Relaxed structures from a DFT study of N at the Σ13 (510)[001] symmetric tilt grain boundary in bcc Mo

They can include metastable forms and reference structures, such as a clean host or a free molecule. Learned potentials proposed many of the starting structures, and made any amorphous part.

A periodic cell (126 Mo and 1 N atoms), relaxed in r2SCAN with the first 18 atoms held:
127
Lattice="4.7262 8.0329 0 -4.7262 8.0329 0 0 0 26.3832" pbc="T T T"
Mo -3.151 6.823 0
Mo 0 6.823 0
Mo 3.151 6.823 0
Mo -3.151 9.971 0
Mo 0 9.97 0
Mo 3.151 9.97 0
Mo 0 3.778 1.269
Mo -1.575 11.81 1.269
Mo 1.575 11.81 1.269
Mo 0 0.577 1.606
Mo -1.575 8.61 1.606
Mo 1.575 8.61 1.606
Mo 0 0.577 24.777
Mo -1.575 8.61 24.777
Mo 1.575 8.61 24.777
Mo 0 3.778 25.114
Mo -1.575 11.81 25.114
Mo 1.575 11.81 25.114
Mo -1.576 5.632 2.183
Mo 1.575 5.632 2.182
Mo -0.001 13.665 2.183
Mo -3.152 10.496 2.968
Mo -0.001 10.495 2.969
Mo 3.15 10.496 2.968
Mo -3.151 7.413 3.443
Mo -0.001 7.412 3.442
Mo 3.151 7.412 3.443
Mo -0.001 4.354 4.159
Mo -1.577 12.387 4.158
Mo 1.575 12.386 4.158
Mo -0.001 1.231 4.726
Mo -1.577 9.264 4.725
Mo 1.575 9.263 4.724
Mo -1.578 6.191 5.313
Mo 1.575 6.19 5.312
Mo -0.001 14.223 5.314
Mo -1.577 3.096 5.971
Mo 1.573 3.096 5.971
Mo -0.002 11.129 5.971
Mo -3.153 8.045 6.577
Mo -0.002 8.041 6.567
Mo 3.148 8.045 6.576
Mo -0.002 4.958 7.181
Mo -1.578 12.997 7.182
Mo 1.574 12.997 7.183
Mo -0.003 1.864 7.834
Mo -1.58 9.899 7.829
Mo 1.574 9.898 7.828
Mo -1.58 6.825 8.426
Mo 1.574 6.825 8.426
Mo -0.003 14.854 8.428
Mo -1.578 3.705 8.997
Mo 1.571 3.705 8.998
Mo -0.004 11.741 8.991
Mo -3.156 8.673 9.708
Mo -0.003 8.671 9.678
Mo 3.15 8.673 9.707
Mo -3.155 5.595 10.2
Mo -0.005 5.592 10.185
Mo 3.145 5.596 10.199
Mo -1.586 10.48 10.93
Mo 1.574 10.48 10.93
Mo -0.006 2.432 10.959
Mo -1.576 7.479 11.555
Mo 1.574 7.479 11.555
Mo -0.001 15.511 11.565
Mo -1.578 4.28 11.916
Mo 1.559 4.281 11.916
Mo -0.01 12.33 11.907
Mo -0.002 9.319 12.83
Mo -3.181 9.306 13.142
Mo 3.181 9.307 13.141
Mo -3.14 6.132 13.181
Mo 0.001 6.077 13.161
Mo 3.144 6.132 13.181
Mo 1.604 4.243 14.448
Mo -1.583 4.243 14.45
Mo 0.011 12.345 14.45
Mo -1.54 7.493 14.807
Mo 1.549 7.494 14.806
N 0.005 9.007 14.846
Mo 0.005 15.499 14.802
Mo 0.008 2.406 15.388
Mo -1.523 10.405 15.398
Mo 1.541 10.405 15.398
Mo -3.146 5.563 16.164
Mo 0.006 5.552 16.169
Mo 3.157 5.562 16.164
Mo -3.152 8.642 16.676
Mo 3.16 8.641 16.676
Mo 0.004 8.594 16.882
Mo -1.572 3.674 17.361
Mo 1.58 3.675 17.362
Mo 0.004 11.701 17.387
Mo 0.004 14.829 17.941
Mo -1.581 6.779 17.964
Mo 1.589 6.779 17.965
Mo 0.003 1.844 18.534
Mo -1.583 9.879 18.563
Mo 1.589 9.879 18.563
Mo 0.003 4.935 19.198
Mo -1.569 12.969 19.189
Mo 1.576 12.968 19.189
Mo -3.15 8.019 19.807
Mo 3.157 8.019 19.807
Mo 0.003 8.011 19.857
Mo -1.568 3.079 20.405
Mo 1.575 3.079 20.405
Mo 0.003 11.113 20.415
Mo -1.573 6.17 21.071
Mo 1.58 6.17 21.071
Mo 0.003 14.205 21.064
Mo 0.003 1.217 21.653
Mo -1.575 9.248 21.66
Mo 1.58 9.248 21.66
Mo 0.003 4.337 22.222
Mo -1.572 12.374 22.222
Mo 1.578 12.374 22.223
Mo -3.15 7.406 22.94
Mo 3.154 7.405 22.941
Mo 0.001 7.401 22.954
Mo -3.15 10.491 23.414
Mo 0.002 10.489 23.415
Mo 3.155 10.49 23.414
Mo -1.575 5.629 24.201
Mo 1.577 5.629 24.202
Mo 0.001 13.662 24.199

A periodic cell (126 Mo and 1 N atoms), relaxed in r2SCAN with the first 18 atoms held:
127
Lattice="4.7262 8.0329 0 -4.7262 8.0329 0 0 0 26.3832" pbc="T T T"
Mo -3.151 6.823 0
Mo 0 6.823 0
Mo 3.151 6.823 0
Mo -3.151 9.971 0
Mo 0 9.97 0
Mo 3.151 9.97 0
Mo 0 3.778 1.269
Mo -1.575 11.81 1.269
Mo 1.575 11.81 1.269
Mo 0 0.577 1.606
Mo -1.575 8.61 1.606
Mo 1.575 8.61 1.606
Mo 0 0.577 24.777
Mo -1.575 8.61 24.777
Mo 1.575 8.61 24.777
Mo 0 3.778 25.114
Mo -1.575 11.81 25.114
Mo 1.575 11.81 25.114
Mo -1.576 5.637 2.186
Mo 1.575 5.637 2.187
Mo -0.001 13.67 2.184
Mo -3.151 10.508 2.974
Mo 0 10.507 2.973
Mo 3.151 10.507 2.972
Mo -3.151 7.427 3.449
Mo 0 7.426 3.448
Mo 3.152 7.426 3.448
Mo 0 4.372 4.161
Mo -1.575 12.405 4.161
Mo 1.576 12.404 4.164
Mo -0.001 1.254 4.734
Mo -1.574 9.286 4.734
Mo 1.576 9.285 4.734
Mo -1.575 6.213 5.32
Mo 1.576 6.215 5.319
Mo 0.001 14.247 5.319
Mo -1.575 3.121 5.98
Mo 1.576 3.121 5.981
Mo 0.001 11.156 5.979
Mo -3.151 8.072 6.579
Mo 0 8.077 6.579
Mo 3.15 8.077 6.58
Mo -0.001 4.993 7.179
Mo -1.574 13.026 7.179
Mo 1.575 13.024 7.187
Mo -0.005 1.904 7.859
Mo -1.573 9.937 7.859
Mo 1.574 9.928 7.855
Mo -1.585 6.869 8.425
Mo 1.575 6.872 8.423
Mo 0.01 14.902 8.424
Mo -1.584 3.73 8.998
Mo 1.574 3.735 8.999
Mo 0.007 11.762 8.998
Mo -3.151 8.686 9.678
Mo 0.001 8.705 9.727
Mo 3.15 8.707 9.728
Mo -0.047 5.674 10.15
Mo 3.196 5.677 10.149
Mo -3.152 5.626 10.207
Mo 1.573 10.503 10.981
Mo 0.045 2.441 11.052
Mo -1.623 10.472 11.051
Mo -1.577 7.517 11.6
Mo 1.577 7.574 11.609
Mo 0.004 15.55 11.599
Mo 1.576 4.623 11.756
Mo -1.564 4.302 11.896
Mo -0.019 12.337 11.893
N 1.576 2.784 12.463
Mo -3.149 6.08 13.204
Mo -0.012 6.105 13.2
Mo 3.167 6.106 13.199
Mo 0.01 9.251 13.232
Mo 3.142 9.251 13.232
Mo -3.15 9.164 13.446
Mo 1.578 4.088 14.355
Mo -1.583 4.201 14.447
Mo 0.018 12.233 14.444
Mo 1.579 7.402 14.817
Mo -1.555 7.377 14.854
Mo -0.015 15.409 14.855
Mo 1.579 10.384 15.409
Mo -0.017 2.347 15.46
Mo -1.553 10.38 15.46
Mo 0.02 5.489 16.143
Mo 3.136 5.488 16.142
Mo -3.149 5.506 16.177
Mo -3.149 8.584 16.682
Mo 0.01 8.593 16.674
Mo 3.144 8.592 16.674
Mo -1.575 3.637 17.374
Mo 1.578 3.634 17.353
Mo 0.003 11.67 17.374
Mo 1.577 6.749 17.936
Mo -1.571 6.752 17.952
Mo -0.002 14.785 17.951
Mo -0.001 1.8 18.548
Mo -1.573 9.833 18.548
Mo 1.576 9.837 18.54
Mo 0.002 4.904 19.184
Mo -1.575 12.937 19.184
Mo 1.576 12.938 19.189
Mo -3.15 7.988 19.804
Mo 0.002 7.989 19.8
Mo 3.151 7.99 19.8
Mo -1.573 3.049 20.404
Mo 1.577 3.048 20.398
Mo 0.002 11.082 20.404
Mo -1.572 6.149 21.065
Mo 1.577 6.148 21.063
Mo 0.001 14.181 21.065
Mo 1.577 9.227 21.65
Mo 0.001 1.195 21.653
Mo -1.574 9.228 21.654
Mo 0.002 4.323 22.218
Mo -1.575 12.356 22.218
Mo 1.576 12.356 22.219
Mo -3.149 7.392 22.939
Mo 0.002 7.392 22.938
Mo 3.151 7.393 22.938
Mo -3.15 10.479 23.411
Mo 0.001 10.477 23.412
Mo 3.152 10.477 23.411
Mo -1.574 5.624 24.197
Mo 1.577 5.624 24.196
Mo 0.001 13.657 24.196

A periodic cell (126 Mo and 1 N atoms), relaxed in r2SCAN with the first 18 atoms held:
127
Lattice="4.7262 8.0329 0 -4.7262 8.0329 0 0 0 26.3832" pbc="T T T"
Mo -3.151 6.823 0
Mo 0 6.823 0
Mo 3.151 6.823 0
Mo -3.151 9.971 0
Mo 0 9.97 0
Mo 3.151 9.97 0
Mo 0 3.778 1.269
Mo -1.575 11.81 1.269
Mo 1.575 11.81 1.269
Mo 0 0.577 1.606
Mo -1.575 8.61 1.606
Mo 1.575 8.61 1.606
Mo 0 0.577 24.777
Mo -1.575 8.61 24.777
Mo 1.575 8.61 24.777
Mo 0 3.778 25.114
Mo -1.575 11.81 25.114
Mo 1.575 11.81 25.114
Mo -1.576 5.631 2.181
Mo 1.575 5.63 2.182
Mo 0 13.663 2.181
Mo -3.151 10.492 2.968
Mo 0 10.492 2.967
Mo 3.151 10.493 2.968
Mo -3.151 7.408 3.441
Mo 0 7.408 3.443
Mo 3.151 7.409 3.441
Mo -0.001 4.35 4.157
Mo -1.577 12.382 4.16
Mo 1.575 12.382 4.16
Mo 0 1.226 4.726
Mo -1.576 9.256 4.723
Mo 1.575 9.257 4.723
Mo -1.576 6.182 5.312
Mo 1.575 6.182 5.313
Mo -0.001 14.217 5.316
Mo -1.577 3.087 5.971
Mo 1.574 3.088 5.971
Mo -0.001 11.122 5.971
Mo -3.152 8.032 6.569
Mo -0.001 8.034 6.572
Mo 3.15 8.031 6.569
Mo -0.001 4.951 7.185
Mo -1.573 12.984 7.188
Mo 1.571 12.984 7.187
Mo -0.003 1.856 7.836
Mo -1.573 9.889 7.821
Mo 1.568 9.889 7.821
Mo -1.574 6.808 8.419
Mo 1.569 6.808 8.42
Mo -0.002 14.841 8.438
Mo -1.582 3.696 8.992
Mo 1.576 3.696 8.992
Mo -0.003 11.729 8.998
Mo -3.131 8.651 9.656
Mo -0.002 8.653 9.703
Mo 3.126 8.65 9.656
Mo -3.15 5.576 10.205
Mo -0.004 5.574 10.204
Mo 3.143 5.577 10.205
Mo -1.585 10.46 10.924
Mo 1.577 10.46 10.925
Mo -0.004 2.368 10.976
Mo -1.574 7.454 11.546
Mo 1.573 7.454 11.548
Mo 0 15.556 11.585
Mo -1.591 4.288 11.916
Mo 1.574 4.288 11.916
Mo -0.009 12.292 11.922
N 0.002 1.246 12.654
Mo -3.142 6.129 13.199
Mo 0.001 6.123 13.196
Mo 3.147 6.128 13.199
Mo 0.001 9.357 13.173
Mo -2.857 9.409 13.274
Mo 2.859 9.401 13.276
Mo 0.011 12.281 14.445
Mo -1.568 4.249 14.46
Mo 1.59 4.248 14.46
Mo -1.563 7.452 14.836
Mo 1.573 7.452 14.837
Mo 0.004 15.492 14.858
Mo 0.008 2.445 15.514
Mo -1.55 10.454 15.473
Mo 1.567 10.453 15.473
Mo -3.15 5.576 16.174
Mo 0.006 5.582 16.179
Mo 3.164 5.575 16.174
Mo -3.143 8.658 16.679
Mo 0.005 8.652 16.688
Mo 3.154 8.658 16.679
Mo -1.565 3.699 17.391
Mo 1.576 3.699 17.39
Mo 0.005 11.726 17.387
Mo -1.574 6.811 17.957
Mo 1.583 6.81 17.956
Mo 0.005 14.846 17.955
Mo 0.003 1.853 18.565
Mo -1.573 9.887 18.563
Mo 1.58 9.887 18.563
Mo 0.004 4.952 19.196
Mo -1.571 12.986 19.195
Mo 1.579 12.986 19.194
Mo -3.147 8.033 19.809
Mo 0.004 8.031 19.809
Mo 3.155 8.034 19.809
Mo -1.571 3.087 20.416
Mo 1.58 3.087 20.416
Mo 0.004 11.118 20.414
Mo -1.572 6.182 21.072
Mo 1.579 6.182 21.071
Mo 0.004 14.214 21.067
Mo 0.004 1.221 21.66
Mo -1.572 9.256 21.66
Mo 1.579 9.255 21.66
Mo 0.003 4.349 22.223
Mo -1.572 12.383 22.224
Mo 1.579 12.383 22.224
Mo -3.148 7.409 22.942
Mo 0.002 7.41 22.942
Mo 3.153 7.409 22.942
Mo -3.148 10.493 23.416
Mo 0.003 10.493 23.415
Mo 3.153 10.493 23.417
Mo -1.574 5.63 24.201
Mo 1.577 5.63 24.2
Mo 0.002 13.663 24.199

A periodic cell (126 Mo and 1 N atoms), relaxed in r2SCAN with the first 18 atoms held:
127
Lattice="4.7262 8.0329 0 -4.7262 8.0329 0 0 0 26.3832" pbc="T T T"
Mo -3.151 6.823 0
Mo 0 6.823 0
Mo 3.151 6.823 0
Mo -3.151 9.971 0
Mo 0 9.97 0
Mo 3.151 9.97 0
Mo 0 3.778 1.269
Mo -1.575 11.81 1.269
Mo 1.575 11.81 1.269
Mo 0 0.577 1.606
Mo -1.575 8.61 1.606
Mo 1.575 8.61 1.606
Mo 0 0.577 24.777
Mo -1.575 8.61 24.777
Mo 1.575 8.61 24.777
Mo 0 3.778 25.114
Mo -1.575 11.81 25.114
Mo 1.575 11.81 25.114
Mo -1.576 5.63 2.179
Mo 1.574 5.629 2.18
Mo -0.001 13.663 2.171
Mo -3.153 10.489 2.964
Mo -0.002 10.488 2.967
Mo 3.15 10.489 2.964
Mo -3.151 7.405 3.434
Mo -0.001 7.406 3.438
Mo 3.149 7.405 3.434
Mo -0.003 4.345 4.154
Mo -1.579 12.377 4.153
Mo 1.574 12.377 4.152
Mo -0.003 1.22 4.717
Mo -1.578 9.253 4.72
Mo 1.572 9.254 4.72
Mo -1.578 6.177 5.306
Mo 1.57 6.177 5.306
Mo -0.004 14.208 5.287
Mo -1.581 3.083 5.965
Mo 1.57 3.083 5.965
Mo -0.005 11.114 5.969
Mo -3.152 8.027 6.559
Mo -0.005 8.029 6.57
Mo 3.142 8.027 6.559
Mo -0.006 4.946 7.18
Mo -1.583 12.975 7.176
Mo 1.571 12.975 7.175
Mo -0.008 1.854 7.805
Mo -1.576 9.884 7.825
Mo 1.562 9.884 7.825
Mo -1.578 6.803 8.417
Mo 1.564 6.803 8.418
Mo -0.007 14.822 8.35
Mo -1.582 3.688 8.997
Mo 1.565 3.687 8.995
Mo -0.008 11.723 9.001
Mo -3.139 8.664 9.662
Mo -0.008 8.659 9.707
Mo 3.123 8.664 9.663
Mo -3.148 5.555 10.19
Mo -0.01 5.569 10.205
Mo 3.127 5.556 10.19
Mo -0.014 2.42 10.908
Mo -1.584 10.446 10.954
Mo 1.558 10.447 10.956
Mo -0.006 15.44 11.279
Mo -1.565 7.462 11.553
Mo 1.557 7.463 11.554
Mo -1.603 4.262 11.929
Mo 1.568 4.26 11.925
Mo -0.021 12.298 11.928
Mo -0.001 6.1 13.192
Mo -3.164 6.197 13.191
Mo 3.16 6.193 13.193
Mo -0.003 9.256 13.19
Mo 3.203 9.345 13.193
Mo -3.204 9.355 13.197
N 0.003 16.014 13.191
Mo -1.572 4.264 14.46
Mo 1.6 4.264 14.456
Mo 0.018 12.3 14.458
Mo -1.556 7.466 14.828
Mo 1.566 7.465 14.83
Mo 0.008 15.442 15.105
Mo -1.56 10.449 15.427
Mo 1.582 10.448 15.43
Mo 0.011 2.421 15.473
Mo -3.13 5.558 16.195
Mo 0.008 5.57 16.178
Mo 3.145 5.557 16.194
Mo -3.125 8.666 16.721
Mo 0.006 8.659 16.676
Mo 3.138 8.664 16.721
Mo -1.567 3.689 17.389
Mo 1.58 3.689 17.388
Mo 0.006 11.725 17.385
Mo -1.566 6.806 17.968
Mo 1.576 6.806 17.967
Mo 0.005 14.826 18.034
Mo 0.004 1.857 18.578
Mo -1.565 9.886 18.558
Mo 1.574 9.886 18.559
Mo 0.004 4.948 19.202
Mo -1.574 12.976 19.208
Mo 1.581 12.976 19.208
Mo -3.143 8.028 19.825
Mo 0.005 8.031 19.814
Mo 3.152 8.029 19.825
Mo -1.571 3.084 20.419
Mo 1.58 3.083 20.419
Mo 0.005 11.115 20.415
Mo -1.57 6.178 21.078
Mo 1.578 6.178 21.078
Mo 0.004 14.208 21.097
Mo 0.003 1.22 21.666
Mo -1.571 9.253 21.663
Mo 1.578 9.253 21.663
Mo 0.003 4.346 22.229
Mo -1.573 12.378 22.23
Mo 1.58 12.378 22.231
Mo -3.147 7.407 22.95
Mo 0.002 7.407 22.945
Mo 3.152 7.407 22.95
Mo -3.149 10.49 23.419
Mo 0.002 10.489 23.416
Mo 3.153 10.49 23.419
Mo -1.575 5.631 24.206
Mo 1.576 5.63 24.205
Mo 0.001 13.663 24.213

A periodic cell (126 Mo and 1 N atoms), relaxed in r2SCAN with the first 18 atoms held:
127
Lattice="4.7262 8.0329 0 -4.7262 8.0329 0 0 0 26.3832" pbc="T T T"
Mo -3.151 6.823 0
Mo 0 6.823 0
Mo 3.151 6.823 0
Mo -3.151 9.971 0
Mo 0 9.97 0
Mo 3.151 9.97 0
Mo 0 3.778 1.269
Mo -1.575 11.81 1.269
Mo 1.575 11.81 1.269
Mo 0 0.577 1.606
Mo -1.575 8.61 1.606
Mo 1.575 8.61 1.606
Mo 0 0.577 24.777
Mo -1.575 8.61 24.777
Mo 1.575 8.61 24.777
Mo 0 3.778 25.114
Mo -1.575 11.81 25.114
Mo 1.575 11.81 25.114
Mo -1.575 5.632 2.184
Mo 1.575 5.632 2.186
Mo -0.001 13.659 2.196
Mo -3.148 10.498 2.973
Mo 0 10.495 2.977
Mo 3.148 10.499 2.973
Mo -3.148 7.41 3.446
Mo 3.148 7.41 3.446
Mo 0.001 7.412 3.453
Mo 0 4.36 4.166
Mo -1.572 12.387 4.168
Mo 1.572 12.388 4.168
Mo 0 1.218 4.682
Mo -1.572 9.264 4.736
Mo 1.571 9.264 4.736
Mo -1.571 6.19 5.33
Mo 1.572 6.19 5.331
Mo 0 14.217 5.322
Mo -1.59 3.108 5.982
Mo 1.588 3.108 5.981
Mo -0.001 11.13 5.997
Mo -3.137 8.027 6.571
Mo 0 8.046 6.599
Mo 3.137 8.027 6.572
Mo -0.001 4.962 7.204
Mo -1.58 12.993 7.208
Mo 1.578 12.993 7.208
Mo -0.002 1.803 7.63
Mo -1.573 9.9 7.864
Mo 1.569 9.9 7.863
Mo -0.001 14.858 8.44
Mo -1.576 6.832 8.457
Mo 1.574 6.832 8.457
Mo -0.001 11.747 9.029
Mo -1.529 3.679 9.075
Mo 1.527 3.681 9.075
N -0.001 2.237 9.605
Mo -3.183 8.733 9.747
Mo -0.002 8.698 9.745
Mo 3.18 8.732 9.746
Mo -3.158 5.636 10.209
Mo 3.154 5.636 10.209
Mo -0.002 5.669 10.233
Mo -1.568 10.477 11.037
Mo 1.561 10.478 11.036
Mo -0.003 2.405 11.607
Mo -1.583 7.509 11.599
Mo 1.585 7.511 11.6
Mo 0.001 15.508 11.63
Mo -1.607 4.355 11.93
Mo 1.597 4.357 11.929
Mo -0.005 12.328 11.916
Mo -3.154 6.114 13.216
Mo 0.002 6.146 13.22
Mo 3.157 6.114 13.216
Mo 0 9.278 13.214
Mo -3.116 9.209 13.331
Mo 3.116 9.208 13.337
Mo -1.554 4.257 14.45
Mo 1.567 4.255 14.45
Mo 0.006 12.276 14.453
Mo -1.565 7.447 14.84
Mo 1.572 7.445 14.84
Mo 0.003 15.463 14.848
Mo 0.004 2.39 15.4
Mo -1.569 10.441 15.424
Mo 1.577 10.441 15.422
Mo -3.146 5.556 16.185
Mo 0.003 5.561 16.181
Mo 3.153 5.556 16.185
Mo -3.146 8.646 16.677
Mo 3.152 8.646 16.677
Mo 0.003 8.651 16.675
Mo -1.57 3.678 17.37
Mo 1.577 3.678 17.37
Mo 0.003 11.712 17.376
Mo -1.573 6.801 17.955
Mo 1.577 6.8 17.955
Mo 0.002 14.832 17.953
Mo 0.002 1.845 18.537
Mo -1.574 9.879 18.544
Mo 1.579 9.879 18.544
Mo 0.002 4.94 19.193
Mo -1.574 12.975 19.195
Mo 1.578 12.975 19.195
Mo -3.148 8.026 19.805
Mo 0.002 8.026 19.802
Mo 3.153 8.026 19.805
Mo -1.573 3.08 20.404
Mo 1.578 3.08 20.404
Mo 0.003 11.112 20.405
Mo -1.572 6.175 21.067
Mo 1.578 6.175 21.068
Mo 0.002 14.207 21.066
Mo 0.002 1.218 21.651
Mo -1.574 9.25 21.654
Mo 1.577 9.25 21.654
Mo 0.002 4.344 22.221
Mo -1.573 12.376 22.221
Mo 1.578 12.376 22.221
Mo -3.149 7.406 22.938
Mo 0.001 7.407 22.937
Mo 3.153 7.407 22.938
Mo -3.149 10.49 23.412
Mo 0.002 10.491 23.412
Mo 3.152 10.49 23.412
Mo -1.575 5.63 24.199
Mo 1.576 5.629 24.198
Mo 0.001 13.664 24.198

A periodic cell (125 Mo and 1 N atoms), relaxed in r2SCAN with the first 18 atoms held:
126
Lattice="4.7262 8.0329 0 -4.7262 8.0329 0 0 0 26.3832" pbc="T T T"
Mo -3.151 6.823 0
Mo 0 6.823 0
Mo 3.151 6.823 0
Mo -3.151 9.971 0
Mo 0 9.97 0
Mo 3.151 9.97 0
Mo 0 3.778 1.269
Mo -1.575 11.81 1.269
Mo 1.575 11.81 1.269
Mo 0 0.577 1.606
Mo -1.575 8.61 1.606
Mo 1.575 8.61 1.606
Mo 0 0.577 24.777
Mo -1.575 8.61 24.777
Mo 1.575 8.61 24.777
Mo 0 3.778 25.114
Mo -1.575 11.81 25.114
Mo 1.575 11.81 25.114
Mo -1.574 5.631 2.209
Mo 1.576 5.632 2.21
Mo 0 13.664 2.208
Mo -3.151 10.495 2.978
Mo 0 10.496 2.985
Mo 3.15 10.496 2.985
Mo -3.151 7.412 3.471
Mo 0 7.413 3.47
Mo 3.15 7.413 3.47
Mo -0.001 4.352 4.185
Mo -1.575 12.385 4.186
Mo 1.575 12.385 4.189
Mo 0 1.229 4.756
Mo -1.575 9.262 4.757
Mo 1.576 9.262 4.76
Mo -1.577 6.191 5.356
Mo 1.575 6.191 5.354
Mo 0.001 14.224 5.356
Mo -1.579 3.092 6.011
Mo 1.574 3.09 5.981
Mo 0.002 11.126 6.011
Mo -3.152 8.038 6.619
Mo 0.003 8.039 6.628
Mo 3.144 8.039 6.628
Mo -0.011 4.969 7.23
Mo -1.567 13.002 7.23
Mo 1.575 12.99 7.23
Mo -0.017 1.84 7.887
Mo -1.563 9.873 7.887
Mo 1.573 9.897 7.894
Mo -1.568 6.817 8.497
Mo 1.574 6.817 8.484
Mo -0.01 14.85 8.497
Mo 1.573 3.649 8.906
Mo -1.565 3.692 9.055
Mo -0.014 11.725 9.054
Mo -3.152 8.698 9.78
Mo -0.014 8.677 9.785
Mo 3.16 8.678 9.785
Mo -3.154 5.615 10.217
Mo 0.087 5.519 10.34
Mo 3.055 5.522 10.337
N 1.571 4.049 10.902
Mo 1.571 10.453 11.005
Mo 0.104 2.574 11.168
Mo -1.686 10.609 11.168
Mo -1.572 7.506 11.593
Mo 1.577 7.518 11.621
Mo 0 15.54 11.593
Mo 0.064 12.323 11.947
Mo -1.654 4.288 11.95
Mo -3.149 6.121 13.203
Mo 0.012 6.106 13.182
Mo 3.147 6.11 13.183
Mo -3.148 9.201 13.248
Mo -0.008 9.264 13.211
Mo 3.164 9.265 13.21
Mo 1.582 4.163 14.145
Mo -1.563 4.253 14.446
Mo 0.007 12.285 14.446
Mo -1.558 7.437 14.796
Mo 1.58 7.418 14.789
Mo -0.006 15.47 14.798
Mo 0.024 2.405 15.331
Mo -1.587 10.438 15.33
Mo 1.582 10.423 15.366
Mo 0.033 5.533 16.115
Mo 3.128 5.532 16.112
Mo -3.146 5.563 16.163
Mo -3.147 8.649 16.632
Mo 0.006 8.639 16.623
Mo 3.153 8.637 16.623
Mo -1.57 3.674 17.334
Mo 1.58 3.678 17.265
Mo 0.003 11.708 17.334
Mo -1.569 6.801 17.911
Mo 1.579 6.789 17.907
Mo 0.001 14.833 17.912
Mo 0.005 1.842 18.496
Mo -1.573 9.875 18.496
Mo 1.579 9.873 18.502
Mo 0.005 4.936 19.148
Mo -1.574 12.969 19.148
Mo 1.578 12.969 19.166
Mo -3.148 8.025 19.773
Mo 0.003 8.023 19.765
Mo 3.154 8.023 19.766
Mo -1.572 3.078 20.375
Mo 1.578 3.079 20.357
Mo 0.003 11.11 20.375
Mo -1.572 6.175 21.034
Mo 1.579 6.172 21.035
Mo 0.002 14.208 21.034
Mo 0.004 1.218 21.627
Mo 1.578 9.249 21.629
Mo -1.574 9.252 21.628
Mo 0.004 4.341 22.196
Mo -1.574 12.374 22.195
Mo 1.578 12.374 22.199
Mo -3.149 7.408 22.921
Mo 0.002 7.407 22.916
Mo 3.153 7.407 22.916
Mo -3.15 10.493 23.395
Mo 0.002 10.491 23.399
Mo 3.152 10.491 23.399
Mo -1.574 5.628 24.174
Mo 1.577 5.628 24.178
Mo 0.001 13.661 24.175

A periodic cell (126 Mo and 1 N atoms), relaxed in r2SCAN with the first 18 atoms held:
127
Lattice="4.7262 8.0329 0 -4.7262 8.0329 0 0 0 26.3832" pbc="T T T"
Mo -3.151 6.823 0
Mo 0 6.823 0
Mo 3.151 6.823 0
Mo -3.151 9.971 0
Mo 0 9.97 0
Mo 3.151 9.97 0
Mo 0 3.778 1.269
Mo -1.575 11.81 1.269
Mo 1.575 11.81 1.269
Mo 0 0.577 1.606
Mo -1.575 8.61 1.606
Mo 1.575 8.61 1.606
Mo 0 0.577 24.777
Mo -1.575 8.61 24.777
Mo 1.575 8.61 24.777
Mo 0 3.778 25.114
Mo -1.575 11.81 25.114
Mo 1.575 11.81 25.114
Mo -1.576 5.63 2.189
Mo 1.575 5.63 2.189
Mo -0.001 13.663 2.192
Mo -3.152 10.492 2.975
Mo -0.001 10.491 2.975
Mo 3.151 10.493 2.975
Mo 3.15 7.41 3.45
Mo -3.151 7.409 3.45
Mo 0 7.408 3.451
Mo -0.001 4.347 4.168
Mo -1.577 12.381 4.166
Mo 1.574 12.381 4.166
Mo -0.001 1.223 4.734
Mo -1.576 9.258 4.735
Mo 1.574 9.258 4.735
Mo -1.577 6.182 5.323
Mo 1.573 6.183 5.323
Mo -0.002 14.213 5.325
Mo -1.579 3.087 5.987
Mo 1.573 3.088 5.986
Mo -0.003 11.12 5.986
Mo -3.154 8.032 6.588
Mo -0.003 8.035 6.588
Mo 3.149 8.033 6.588
Mo -0.003 4.95 7.199
Mo -1.577 12.984 7.197
Mo 1.571 12.984 7.197
Mo -0.004 1.852 7.84
Mo -1.58 9.887 7.848
Mo 1.571 9.887 7.848
Mo -1.577 6.808 8.44
Mo 1.57 6.809 8.44
Mo -0.004 14.845 8.436
Mo -1.579 3.688 9.024
Mo 1.571 3.688 9.023
Mo -0.004 11.726 9.014
Mo -3.151 8.652 9.721
Mo -0.004 8.66 9.721
Mo 3.144 8.652 9.722
Mo -3.155 5.574 10.219
Mo -0.005 5.579 10.209
Mo 3.146 5.575 10.218
Mo -0.005 2.387 10.935
Mo -1.58 10.445 10.969
Mo 1.567 10.445 10.969
Mo -1.577 7.466 11.571
Mo 1.575 7.466 11.571
Mo -0.001 15.493 11.561
Mo -1.564 4.262 11.938
Mo 1.549 4.263 11.937
Mo -0.011 12.295 11.93
N -0.005 2.782 13.192
Mo -3.142 6.125 13.192
Mo 3.147 6.127 13.192
Mo 0.003 6.171 13.193
Mo -3.176 9.348 13.191
Mo 0.001 9.267 13.193
Mo 3.174 9.347 13.19
Mo -1.544 4.259 14.446
Mo 1.569 4.264 14.448
Mo 0.013 12.296 14.455
Mo -1.571 7.466 14.812
Mo 1.582 7.466 14.812
Mo 0.005 15.494 14.822
Mo 0.009 2.386 15.448
Mo -1.565 10.445 15.413
Mo 1.581 10.444 15.415
Mo -3.143 5.574 16.166
Mo 0.006 5.579 16.175
Mo 3.157 5.573 16.165
Mo -3.142 8.651 16.661
Mo 0.006 8.659 16.663
Mo 3.154 8.65 16.661
Mo -1.569 3.688 17.36
Mo 1.581 3.688 17.362
Mo 0.006 11.726 17.37
Mo -1.568 6.809 17.944
Mo 1.579 6.81 17.944
Mo 0.005 14.846 17.949
Mo 0.004 1.853 18.543
Mo -1.571 9.887 18.536
Mo 1.58 9.888 18.535
Mo 0.005 4.951 19.184
Mo -1.569 12.984 19.186
Mo 1.579 12.984 19.186
Mo -3.146 8.032 19.795
Mo 0.005 8.035 19.796
Mo 3.156 8.032 19.795
Mo -1.57 3.087 20.398
Mo 1.581 3.087 20.398
Mo 0.006 11.12 20.399
Mo -1.57 6.182 21.061
Mo 1.58 6.182 21.061
Mo 0.005 14.212 21.059
Mo 0.004 1.221 21.648
Mo -1.571 9.256 21.648
Mo 1.579 9.256 21.648
Mo 0.004 4.347 22.215
Mo -1.572 12.381 22.217
Mo 1.579 12.381 22.217
Mo -3.148 7.41 22.934
Mo 0.003 7.409 22.933
Mo 3.154 7.411 22.934
Mo -3.148 10.493 23.409
Mo 0.003 10.491 23.408
Mo 3.154 10.493 23.409
Mo -1.573 5.631 24.195
Mo 1.577 5.63 24.195
Mo 0.002 13.663 24.193
